Relaxed point defects in MgHgCd2S4 (I-42m)

Each is one defect in a periodic cell, named by the atoms that it adds and removes. Nearby atoms may have rearranged, and its site needn't be the most stable one. Unless it was free, the lattice is the bulk crystal's, which may come from another functional.

Cd in place of one S atom (Cd13Hg6Mg6S23, charge -2), loosely relaxed in r2SCAN+rVV10:
48
Lattice="2.8998 -8.6994 -5.8218 2.8998 8.6994 -5.8218 8.6994 -2.8998 5.8218" pbc="T T T"
Cd 5.816 -2.871 -8.798
Cd 8.101 0.4 -8.782
S 4.209 -4.159 -7.449
S 4.319 1.503 -7.26
S 7.312 -1.554 -7.247
Mg 8.808 -2.838 -5.854
Hg 5.741 -0.092 -5.851
Cd 5.025 -7.482 -5.813
Mg 2.933 -3.022 -5.762
Mg 2.915 2.873 -5.843
Mg 8.703 2.867 -5.819
Hg 5.159 -4.95 -4.812
S 13.071 -4.252 -4.452
S 10.168 -1.451 -4.397
S 7.277 1.461 -4.405
S 4.299 4.293 -4.439
S 4.336 -1.592 -4.327
S 7.673 -4.022 -4.151
Cd 11.624 2.608 -3.064
Cd 3.414 -6.177 -2.889
Cd 11.58 -2.902 -2.867
Cd 2.925 -0.055 -2.906
Cd 8.654 -0.06 -2.923
Cd 5.743 2.868 -2.921
Cd 8.763 -5.81 -2.81
Cd 5.896 -2.886 -2.724
S 1.326 -1.601 -1.619
S 10.102 -10.228 -1.537
S 7.159 -7.216 -1.466
S 7.192 4.38 -1.48
S 10.164 1.337 -1.424
S 4.387 1.382 -1.399
S 10.27 -4.421 -1.295
S 4.403 -4.326 -1.261
S 7.225 -1.333 -1.256
Mg 11.445 5.609 -0.295
Hg 8.712 -8.583 -0.03
Hg 8.663 2.873 0.007
Hg 8.703 -2.963 0.071
Hg 2.924 -2.748 0.068
Mg 5.723 0.025 0.076
S 10.249 -1.421 1.436
S 7.18 1.39 1.444
S 10.389 -7.47 1.498
S 7.184 -4.473 1.481
S 4.218 -1.177 1.576
Cd 5.673 -2.861 2.789
Cd 8.72 -0.033 2.916

Cd in place of one S atom (Cd13Hg6Mg6S23, charge -4), relaxed in r2SCAN+rVV10:
48
Lattice="2.8998 -8.6994 -5.8218 2.8998 8.6994 -5.8218 8.6994 -2.8998 5.8218" pbc="T T T"
Cd 7.903 -0.237 -9.262
Cd 5.89 -2.865 -8.77
S 3.981 -3.95 -7.514
S 4.346 1.551 -7.29
S 7.316 -1.622 -7.095
Cd 4.102 -5.961 -5.938
Hg 5.755 -0.023 -5.859
Mg 8.868 -2.855 -5.759
Mg 3.049 -8.625 -5.62
S 4.278 4.306 -4.474
Hg 6.306 -6.622 -4.432
S 13.08 -4.288 -4.431
S 10.243 -1.413 -4.382
S 7.33 1.492 -4.444
S 4.259 -1.478 -4.345
S 7.549 -3.988 -4.173
Cd 3.436 -6.485 -3.222
Cd 5.758 2.864 -2.992
Cd 11.629 -2.9 -2.871
Cd 8.658 -0.067 -2.941
Cd 2.833 0.058 -2.889
Cd 8.688 5.805 -2.893
Cd 8.678 -5.769 -2.764
Cd 5.74 -2.931 -2.841
S 4.346 -4.595 -1.565
S 1.294 -1.335 -1.453
S 10.16 1.383 -1.47
S 4.287 1.527 -1.515
S 7.152 4.377 -1.471
S 10.234 -10.281 -1.395
S 7.199 -7.33 -1.422
S 7.014 -1.236 -1.391
S 10.142 -4.263 -1.323
Hg 3.024 -2.881 -0.159
Mg 5.82 -5.864 -0.116
Mg 11.602 0.016 -0.071
Hg 8.88 -8.471 0.02
Hg 8.507 -2.768 0.001
Mg 5.514 0.13 0.022
Hg 8.65 2.885 0.038
Mg 11.494 -5.686 0.071
S 7.119 -4.444 1.385
S 10.169 -1.331 1.372
S 7.056 1.403 1.41
S 4.383 -1.417 1.504
S 10.365 -7.179 1.598
Cd 8.569 -0.014 2.83
Cd 8.696 -5.798 2.873

Cd in place of one S atom (Cd13Hg6Mg6S23, charge +3, atomic moments summing to 0.5 μB), relaxed in r2SCAN+rVV10:
48
Lattice="2.8998 -8.6994 -5.8218 2.8998 8.6994 -5.8218 8.6994 -2.8998 5.8218" pbc="T T T"
Cd 5.879 -2.915 -8.766
Cd 8.938 -0.301 -8.42
Cd 5.604 3.166 -8.399
S 4.248 -4.325 -7.256
S 7.238 -1.538 -7.165
S 4.315 1.458 -7.226
Hg 6.175 -5.621 -5.997
Mg 8.705 -2.92 -5.784
Hg 11.309 0.057 -5.764
Mg 2.908 2.862 -5.81
Hg 5.842 0.084 -5.683
Hg 5.754 5.723 -5.719
Cd 3.26 -6.137 -5.538
S 4.3 -1.472 -4.412
S 7.384 1.528 -4.357
S 13.087 -4.36 -4.338
S 7.299 -4.252 -4.313
S 10.07 -1.526 -4.345
S 4.309 4.207 -4.343
Cd 2.868 -0.001 -2.963
Cd 8.771 -5.778 -2.932
Cd 11.617 -2.891 -2.911
Cd 5.771 -2.809 -2.901
Cd 5.9 2.901 -2.867
Cd 8.709 0.004 -2.845
S 7.172 -7.112 -1.489
S 10.187 -4.357 -1.452
S 1.473 -1.478 -1.459
S 4.403 1.357 -1.484
S 10.202 -10.135 -1.385
S 4.461 -4.336 -1.385
S 7.177 -1.37 -1.417
S 10.273 1.388 -1.427
S 7.252 4.446 -1.392
Mg 11.258 5.348 -0.353
Mg 11.618 -5.659 -0.057
Mg 5.809 -5.771 0.024
Hg 8.68 -2.867 -0.049
Mg 5.787 0.006 -0.015
Hg 8.714 2.834 -0.029
S 10.258 -7.23 1.318
S 7.26 -4.409 1.419
S 4.382 -1.383 1.405
S 10.197 -1.42 1.395
S 7.16 1.411 1.38
Cd 8.684 -0.001 2.74
Cd 5.776 -2.954 2.808
Cd 8.709 -5.824 2.885

Cd in place of one S atom (Cd13Hg6Mg6S23, charge -1, atomic moments summing to 0.5 μB), relaxed in r2SCAN+rVV10:
48
Lattice="2.8998 -8.6994 -5.8218 2.8998 8.6994 -5.8218 8.6994 -2.8998 5.8218" pbc="T T T"
Cd 8.333 0.191 -8.868
Cd 5.762 -2.936 -8.665
S 7.293 -1.481 -7.269
S 4.358 1.542 -7.312
S 4.341 -4.339 -7.214
Mg 8.725 -2.854 -5.863
Mg 2.938 2.902 -5.856
Hg 5.799 0.002 -5.796
Hg 5.811 5.933 -5.619
Hg 4.971 -5.325 -4.61
S 13.066 -4.339 -4.369
S 7.434 -4.2 -4.379
S 4.328 -1.578 -4.422
S 10.104 -1.464 -4.432
S 7.28 1.55 -4.374
S 4.266 4.298 -4.376
Cd 2.96 -0.049 -2.983
Cd 11.547 2.795 -3.01
Cd 8.698 -5.768 -2.907
Cd 2.957 -5.647 -2.853
Cd 11.595 -2.846 -2.938
Cd 8.698 0.016 -2.949
Cd 5.74 2.917 -2.862
Cd 8.726 5.766 -2.91
Cd 5.884 -2.884 -2.849
S 7.063 -7.159 -1.54
S 1.383 -1.516 -1.543
S 10.22 -10.24 -1.408
S 10.259 -4.392 -1.436
S 7.277 -1.372 -1.387
S 4.439 1.3 -1.397
S 10.189 1.382 -1.416
S 7.206 4.39 -1.422
S 4.398 -4.231 -1.261
Hg 8.593 -8.645 -0.164
Mg 11.469 5.559 -0.129
Mg 11.611 -5.855 -0.047
Mg 5.766 -5.777 -0.019
Hg 8.766 -2.918 0.009
Mg 5.859 -0.045 0.037
Hg 8.623 2.82 0.042
Cd 2.4 0.86 0.105
S 10.144 -7.24 1.335
S 7.194 -4.41 1.393
S 10.266 -1.391 1.419
S 7.202 1.337 1.511
S 4.448 -1.293 1.581
Cd 8.786 -0.028 2.983

One interstitial Hg atom (Cd32Hg17Mg16S64, charge +2), relaxed in r2SCAN+rVV10:
129
Lattice="11.5992 11.5992 0 -11.5992 11.5992 0 0 11.5992 11.6435" pbc="T T T"
Hg -8.627 8.667 0.014
Hg -2.899 8.677 0.001
Mg -11.466 11.687 0.011
Mg 5.816 17.377 0.006
Hg 2.924 14.465 0.069
S -1.385 4.389 1.419
S -4.395 7.168 1.423
S 1.377 7.172 1.414
S -7.172 10.192 1.437
S -1.397 10.199 1.414
S 4.375 10.219 1.377
S 7.236 12.921 1.391
S -4.415 12.982 1.43
S 1.379 12.982 1.438
S -7.279 15.924 1.45
S -1.415 16.022 1.404
S 4.452 15.968 1.44
S 1.45 18.723 1.4
S -10.151 13.032 1.472
S -4.602 18.585 1.605
S -1.206 21.932 1.604
Cd 2.892 5.811 2.904
Cd -0.013 8.686 2.885
Cd -2.905 11.576 2.903
Cd 2.888 11.591 2.918
Cd -5.858 14.433 2.911
Cd 5.836 14.434 2.894
Cd -11.567 14.536 2.921
Cd -0.019 14.49 2.906
Cd 2.946 17.339 2.93
Cd 8.706 17.378 2.902
Cd 5.81 20.257 2.904
Cd 2.898 23.148 2.918
Cd 5.735 8.849 2.965
Cd 0.071 20.065 2.989
Cd -2.889 17.227 3.078
Cd -2.898 23.31 3.07
S -1.509 7.296 4.377
S -4.293 10.068 4.383
S 1.506 10.063 4.382
S -7.338 13.056 4.417
S -1.53 13.106 4.385
S 4.308 13.083 4.388
S -4.389 15.814 4.448
S 7.334 15.841 4.37
S -10.071 15.915 4.407
S 1.507 15.861 4.39
S -1.526 18.827 4.449
S -7.29 18.917 4.368
S 4.302 18.882 4.4
S 1.49 21.625 4.371
S -4.276 21.712 4.427
S -1.414 24.73 4.447
Hg 0.025 11.614 5.75
Hg 5.778 17.3 5.747
Hg 0.018 5.831 5.79
Mg -2.897 8.684 5.794
Mg -8.698 14.497 5.819
Mg -2.924 14.474 5.823
Mg 2.902 14.465 5.818
Mg -8.697 20.28 5.816
Mg -2.899 20.281 5.843
Mg 2.903 20.269 5.821
Hg 5.77 23.126 5.785
Mg -2.877 26.073 5.817
Hg 0.029 17.299 5.895
Hg -5.816 17.425 5.854
Hg 0.034 23.128 5.859
Hg -5.823 23.212 5.884
S -1.525 10.115 7.206
S -4.386 13.131 7.192
S 1.499 13.079 7.246
S -7.324 15.91 7.235
S 4.293 15.865 7.245
S 7.331 18.83 7.186
S 1.503 18.884 7.243
S 1.547 24.654 7.226
S -1.408 27.414 7.188
S -1.53 15.838 7.269
S -10.106 18.922 7.27
S -4.286 18.891 7.262
S 4.32 21.624 7.27
S -7.3 21.658 7.253
S -1.508 21.669 7.259
S -4.274 24.708 7.255
Cd -2.902 11.713 8.562
Cd 8.687 17.224 8.553
Cd 5.74 20.068 8.649
Cd 0.061 8.853 8.669
Cd -0.026 14.434 8.739
Cd -5.828 14.528 8.721
Cd 2.866 17.348 8.712
Cd -8.692 17.409 8.732
Cd -2.901 17.374 8.742
Cd -0.005 20.262 8.739
Cd 2.918 23.146 8.721
Cd -8.68 23.185 8.717
Cd -2.898 23.179 8.738
Cd 0.059 26.031 8.724
Cd -5.787 26.092 8.729
Cd -5.782 20.284 8.753
S 7.007 21.938 10.026
S -1.204 30.184 10.027
S -1.428 12.918 10.242
S -4.408 15.979 10.219
S 1.356 15.972 10.192
S 4.355 18.737 10.239
S -7.17 18.764 10.22
S -1.402 18.77 10.217
S -4.401 21.795 10.226
S 1.38 21.798 10.202
S -7.176 24.58 10.198
S -1.385 24.585 10.208
S 4.357 24.629 10.168
S 1.479 27.523 10.186
S -4.389 27.626 10.229
S -10.162 21.806 10.26
Hg -2.89 14.528 11.64
Hg 2.875 14.464 11.567
Mg 5.648 17.258 11.637
Mg -0.007 17.383 11.628
Hg 2.84 20.283 11.63
Hg 8.701 21.743 11.634
Mg -5.798 23.184 11.64
Mg -0.002 23.188 11.639
Mg 5.679 23.292 11.622
Hg -2.907 26.032 11.637
Mg 0.145 28.856 11.64
Hg -2.905 30.367 11.637

One Mg vacancy (Cd32Hg16Mg15S64, charge -2), relaxed in r2SCAN+rVV10:
127
Lattice="11.5992 11.5992 0 -11.5992 11.5992 0 0 11.5992 11.6435" pbc="T T T"
Mg 5.798 5.804 0.006
Hg 2.914 8.692 0.011
Mg 0.002 11.608 0
Mg 5.836 11.609 0.002
Hg -2.907 14.51 0.009
Mg 0.001 17.442 0.001
Hg -8.814 14.372 0.137
Hg -2.787 20.415 0.159
S -1.259 21.934 1.338
S -1.393 4.392 1.413
S -4.402 7.197 1.436
S 1.397 7.193 1.431
S -7.207 10.206 1.416
S -1.391 10.21 1.425
S 4.417 10.214 1.428
S -10.324 12.869 1.354
S -4.409 12.996 1.43
S 1.398 13 1.43
S 7.22 13.007 1.417
S -7.197 16 1.407
S -1.389 16.017 1.427
S 4.413 16.014 1.43
S -4.401 18.799 1.415
S 1.404 18.82 1.419
Cd -8.76 11.652 2.843
Cd -11.541 14.436 2.836
Cd -0.054 20.367 2.838
Cd -2.818 23.153 2.832
Cd -2.875 5.777 2.891
Cd -5.823 8.718 2.892
Cd 0.003 8.696 2.92
Cd -2.901 11.604 2.92
Cd 2.909 11.599 2.922
Cd -5.819 14.507 2.91
Cd -0.003 14.505 2.92
Cd 5.825 14.483 2.89
Cd -8.685 17.381 2.909
Cd -2.905 17.417 2.913
Cd 2.886 17.426 2.89
Cd -5.779 20.296 2.913
S -1.511 7.307 4.4
S -4.296 10.091 4.395
S 1.503 10.102 4.402
S -7.312 13.101 4.395
S -1.503 13.108 4.406
S 4.298 13.118 4.399
S -10.1 15.891 4.385
S -4.292 15.894 4.398
S 1.513 15.903 4.393
S 7.306 15.9 4.392
S -7.307 18.914 4.401
S -1.496 18.919 4.39
S 4.296 18.909 4.399
S -4.278 21.713 4.379
S 1.517 21.686 4.384
S -1.51 24.723 4.387
Mg -2.892 8.712 5.833
Hg -5.797 11.612 5.827
Mg -8.698 14.509 5.812
Mg -2.897 14.505 5.838
Mg 2.896 14.504 5.831
Mg 8.709 14.504 5.811
Hg -11.582 17.399 5.826
Hg -5.798 17.4 5.828
Hg -0.013 17.398 5.826
Hg 5.804 17.399 5.824
Mg -8.7 20.309 5.836
Mg -2.898 20.312 5.808
Mg 2.898 20.311 5.813
Hg -5.796 23.184 5.822
Hg 0.004 23.2 5.756
Hg -0.001 11.598 5.892
S -4.289 18.917 7.247
S 1.516 18.906 7.246
S 7.308 18.909 7.248
S -1.498 21.702 7.242
S -4.291 24.717 7.243
S 1.507 24.708 7.24
S -1.513 10.087 7.264
S -4.282 13.1 7.259
S 1.517 13.122 7.255
S -7.306 15.897 7.256
S -1.495 15.889 7.263
S 4.298 15.899 7.251
S -10.101 18.921 7.259
S -7.313 21.71 7.26
S 4.3 21.689 7.254
S -1.51 27.502 7.253
Cd -5.775 14.509 8.74
Cd -8.691 17.424 8.742
Cd -2.91 17.383 8.736
Cd -5.82 20.294 8.738
Cd 0.001 20.295 8.725
Cd -2.904 23.198 8.723
Cd 2.905 23.203 8.727
Cd 0.007 26.106 8.726
Cd -2.833 11.65 8.81
Cd -0.047 14.434 8.81
Cd 2.882 17.375 8.753
Cd 5.83 20.318 8.758
Cd -11.546 20.364 8.813
Cd -8.774 23.147 8.805
Cd -5.819 26.08 8.751
Cd -2.882 29.025 8.758
S -4.4 16.007 10.24
S 1.404 15.988 10.232
S -7.203 18.811 10.239
S -1.391 18.792 10.214
S 4.408 18.795 10.21
S -4.41 21.812 10.218
S 1.396 21.808 10.221
S 7.215 21.803 10.236
S -7.214 24.6 10.222
S -1.395 24.599 10.215
S 4.412 24.596 10.217
S -4.409 27.61 10.215
S 1.392 27.617 10.221
S -1.403 30.419 10.232
S -1.27 12.873 10.293
S -10.338 21.94 10.302
Hg -2.776 14.384 11.506
Hg -8.823 20.433 11.513
Mg -5.799 17.412 11.638
Mg 0.005 17.375 11.642
Hg -2.907 20.291 11.637
Mg -5.83 23.207 11.641
Hg 2.911 26.111 11.64

One Cd vacancy (Cd31Hg16Mg16S64, charge -2), relaxed in r2SCAN+rVV10:
127
Lattice="11.5992 11.5992 0 -11.5992 11.5992 0 0 11.5992 11.6435" pbc="T T T"
Mg 5.78 5.793 0.005
Hg -8.7 8.725 0.005
Hg -2.907 8.674 0.009
Hg 2.884 8.681 0.029
Mg 5.819 11.627 0.008
Hg -2.88 20.325 0.029
Hg -2.768 3.057 0.145
Mg -0.037 5.751 0.057
Mg -11.568 11.672 0.057
Hg -8.847 14.361 0.161
S 1.403 7.183 1.442
S -7.207 10.224 1.447
S -1.384 10.203 1.425
S 4.416 10.219 1.419
S -4.412 12.988 1.431
S 1.399 12.999 1.427
S 7.213 13.02 1.398
S -7.209 15.994 1.395
S -1.395 16.009 1.421
S 4.412 16.02 1.43
S -4.412 18.792 1.421
S 1.384 18.805 1.431
S -1.402 21.831 1.439
S -4.394 7.179 1.453
S -1.229 4.327 1.561
S -10.38 13.082 1.578
Cd -2.783 5.739 2.864
Cd -5.802 8.7 2.906
Cd -0.008 8.663 2.925
Cd -2.899 11.589 2.909
Cd 2.914 11.602 2.917
Cd -5.842 14.504 2.899
Cd -0.002 14.5 2.912
Cd 5.839 14.497 2.903
Cd -2.909 17.401 2.914
Cd 2.901 17.413 2.911
Cd -5.799 20.302 2.918
Cd 0.003 20.343 2.924
Cd 2.784 23.258 2.858
Cd 8.766 11.723 2.965
Cd -8.759 17.288 2.964
S -10.176 15.726 4.25
S -1.414 24.88 4.258
S -1.489 7.293 4.431
S -4.288 10.089 4.401
S 1.512 10.095 4.392
S -7.324 13.097 4.384
S -1.506 13.107 4.402
S 4.3 13.122 4.4
S -4.303 15.888 4.392
S 1.501 15.902 4.398
S 7.324 15.907 4.385
S -7.323 18.9 4.376
S -1.516 18.916 4.396
S 4.287 18.917 4.408
S -4.276 21.716 4.369
S 1.486 21.715 4.427
Hg -11.46 17.248 5.671
Hg -0.15 23.336 5.679
Mg -2.882 8.69 5.819
Hg -5.822 11.617 5.798
Hg 0.012 11.589 5.839
Mg -8.76 14.536 5.762
Mg -2.902 14.509 5.827
Mg 2.902 14.51 5.83
Hg -5.828 17.402 5.816
Hg -0.012 17.414 5.836
Hg 5.822 17.38 5.802
Mg -8.699 20.287 5.825
Mg -2.904 20.328 5.823
Mg 2.884 20.326 5.818
Hg -5.775 23.196 5.821
Mg -2.838 26.069 5.768
S -4.292 13.106 7.243
S -7.317 15.883 7.239
S -10.108 18.895 7.228
S -4.296 18.91 7.239
S 7.307 18.912 7.247
S -7.307 21.699 7.247
S -1.492 21.707 7.239
S -4.284 24.723 7.24
S 1.497 24.698 7.223
S -1.495 27.506 7.231
S -1.51 10.099 7.258
S 1.508 13.117 7.256
S -1.506 15.896 7.26
S 4.294 15.904 7.254
S 1.513 18.912 7.252
S 4.298 21.695 7.252
Cd -5.792 14.511 8.734
Cd -8.706 17.406 8.711
Cd -2.911 17.402 8.749
Cd -11.584 20.289 8.727
Cd -5.8 20.3 8.733
Cd -0.009 20.308 8.732
Cd 5.803 20.3 8.735
Cd -2.903 23.191 8.717
Cd 2.88 23.215 8.709
Cd -5.809 26.086 8.743
Cd 0.004 26.098 8.69
Cd -2.884 28.983 8.711
Cd -2.886 11.621 8.759
Cd 0.002 14.503 8.782
Cd 2.881 17.383 8.76
Cd -8.695 23.203 8.755
S -1.409 13.013 10.241
S -4.402 16.001 10.23
S 1.402 16.003 10.247
S -7.2 18.798 10.217
S -1.386 18.79 10.224
S 4.405 18.801 10.217
S -10.224 21.821 10.229
S -4.409 21.808 10.226
S 1.398 21.81 10.223
S 7.19 21.811 10.223
S -7.212 24.614 10.235
S -1.393 24.596 10.208
S 4.404 24.593 10.211
S -4.408 27.614 10.217
S 1.389 27.61 10.214
S -1.402 30.398 10.217
Mg -5.785 17.413 11.641
Mg -5.824 23.204 11.64
Mg -0.001 23.205 11.639
Hg -2.913 26.088 11.635
Hg 2.913 26.111 11.636
Mg -0.001 29.011 11.638

One Hg vacancy (Cd32Hg15Mg16S64, charge -2), relaxed in r2SCAN+rVV10:
127
Lattice="11.5992 11.5992 0 -11.5992 11.5992 0 0 11.5992 11.6435" pbc="T T T"
Mg 0.002 5.807 0
Hg -8.725 14.469 0.04
Hg 8.703 14.504 0.042
Hg -2.869 20.328 0.041
Hg 2.904 20.293 0.039
Mg 0.002 23.207 0.032
S -1.363 4.401 1.436
S -4.401 7.196 1.429
S 1.405 7.2 1.424
S -7.202 10.233 1.435
S -1.389 10.209 1.412
S 4.408 10.205 1.418
S -4.401 13.001 1.423
S 1.396 12.994 1.417
S 7.205 12.974 1.436
S -7.187 16.012 1.416
S -1.396 16.006 1.418
S 4.405 16.006 1.421
S -4.405 18.794 1.421
S 1.37 18.803 1.438
S -10.209 12.992 1.46
S -1.385 21.816 1.453
Cd -0.006 8.694 2.902
Cd -2.902 11.592 2.901
Cd 2.91 11.605 2.903
Cd -5.815 14.488 2.916
Cd 0.005 14.504 2.901
Cd 5.814 14.493 2.904
Cd -8.7 17.389 2.918
Cd -2.887 17.412 2.917
Cd 2.896 17.414 2.903
Cd 8.709 17.38 2.906
Cd -5.783 20.311 2.917
Cd 5.78 20.302 2.903
Cd 0.08 20.388 3.01
Cd 2.807 23.113 3.012
Cd -2.806 23.283 3.009
Cd -0.076 26.01 3.017
S -1.504 7.305 4.399
S -4.299 10.098 4.392
S 1.509 10.094 4.39
S -7.319 13.113 4.389
S -1.508 13.109 4.394
S 4.3 13.105 4.401
S -10.084 15.89 4.388
S -4.293 15.895 4.387
S 1.504 15.9 4.395
S 7.311 15.889 4.398
S -7.303 18.913 4.395
S -1.512 18.919 4.39
S 4.285 18.914 4.402
S -4.278 21.693 4.386
S 1.399 21.795 4.532
S -1.409 24.61 4.531
Mg -2.903 8.703 5.814
Hg 0.002 11.598 5.823
Mg -2.903 14.51 5.823
Mg 2.907 14.51 5.817
Hg -5.795 17.399 5.841
Hg 5.8 17.397 5.804
Hg 0 17.451 5.821
Mg -8.69 20.304 5.826
Mg 2.836 20.366 5.767
Hg -5.741 23.198 5.826
Hg 5.747 23.197 5.819
Mg -2.837 26.043 5.77
Hg 0.003 28.949 5.825
Mg -2.832 20.37 5.871
Mg 2.844 26.046 5.871
S -1.394 21.798 7.107
S 1.415 24.609 7.106
S -4.296 13.106 7.24
S 1.512 13.111 7.248
S -7.306 15.891 7.245
S -1.502 15.9 7.247
S -10.09 18.907 7.245
S -4.28 18.918 7.239
S 7.31 18.91 7.246
S -1.505 10.094 7.252
S 4.297 15.893 7.254
S 1.515 18.918 7.251
S -7.296 21.699 7.25
S 4.284 21.688 7.253
S -4.274 24.712 7.254
S -1.509 27.485 7.255
Cd -0.078 20.388 8.629
Cd -2.803 23.111 8.632
Cd 2.81 23.277 8.627
Cd 0.084 26.004 8.626
Cd -0.003 14.505 8.74
Cd -2.894 17.416 8.738
Cd 2.89 17.411 8.724
Cd -5.778 20.303 8.74
Cd 5.789 20.307 8.724
Cd -8.694 23.192 8.741
Cd 8.692 23.205 8.739
Cd -5.779 26.086 8.726
Cd 5.789 26.092 8.739
Cd -2.892 28.984 8.724
Cd 2.894 28.98 8.738
Cd 0.009 31.893 8.742
S -1.394 12.996 10.224
S -4.402 16.007 10.219
S 1.4 16.006 10.224
S -7.195 18.797 10.215
S -1.367 18.805 10.203
S 4.408 18.794 10.219
S -10.206 21.809 10.231
S -4.394 21.831 10.209
S 1.39 21.814 10.186
S 7.195 21.803 10.222
S -7.194 24.601 10.219
S -1.386 24.59 10.182
S 4.396 24.571 10.201
S -4.407 27.609 10.226
S 1.369 27.596 10.205
S -1.401 30.398 10.217
Mg -5.798 17.404 11.642
Mg 5.802 17.406 11.641
Hg -2.9 20.291 11.608
Hg 2.873 20.328 11.603
Mg -5.798 23.201 11.642
Mg 0.003 23.204 11.609
Mg 5.801 23.209 11.64
Hg -2.869 26.066 11.605
Hg 2.903 26.099 11.603
Mg 0.003 29.003 11.639
